Relaxed crystal structures

SiO2 (R-3), relaxed in r2SCAN:
{"group": "R-3", "cell": {"a": 12.513, "c": 7.125}, "sites": [["Si", "18f", 0.9816, 0.7488, 0.4642], ["O", "18f", 0.8674, 0.7726, 0.4366], ["O", "18f", 0.6068, 0.962, 0.9268]]}

HgSi6O12 (R-3), relaxed in r2SCAN:
{"group": "R-3", "cell": {"a": 12.481, "c": 7.067}, "sites": [["Hg", "3a", 0, 0, 0], ["Si", "18f", 0.9802, 0.7486, 0.4616], ["O", "18f", 0.866, 0.7728, 0.4347], ["O", "18f", 0.6046, 0.9598, 0.9219]]}
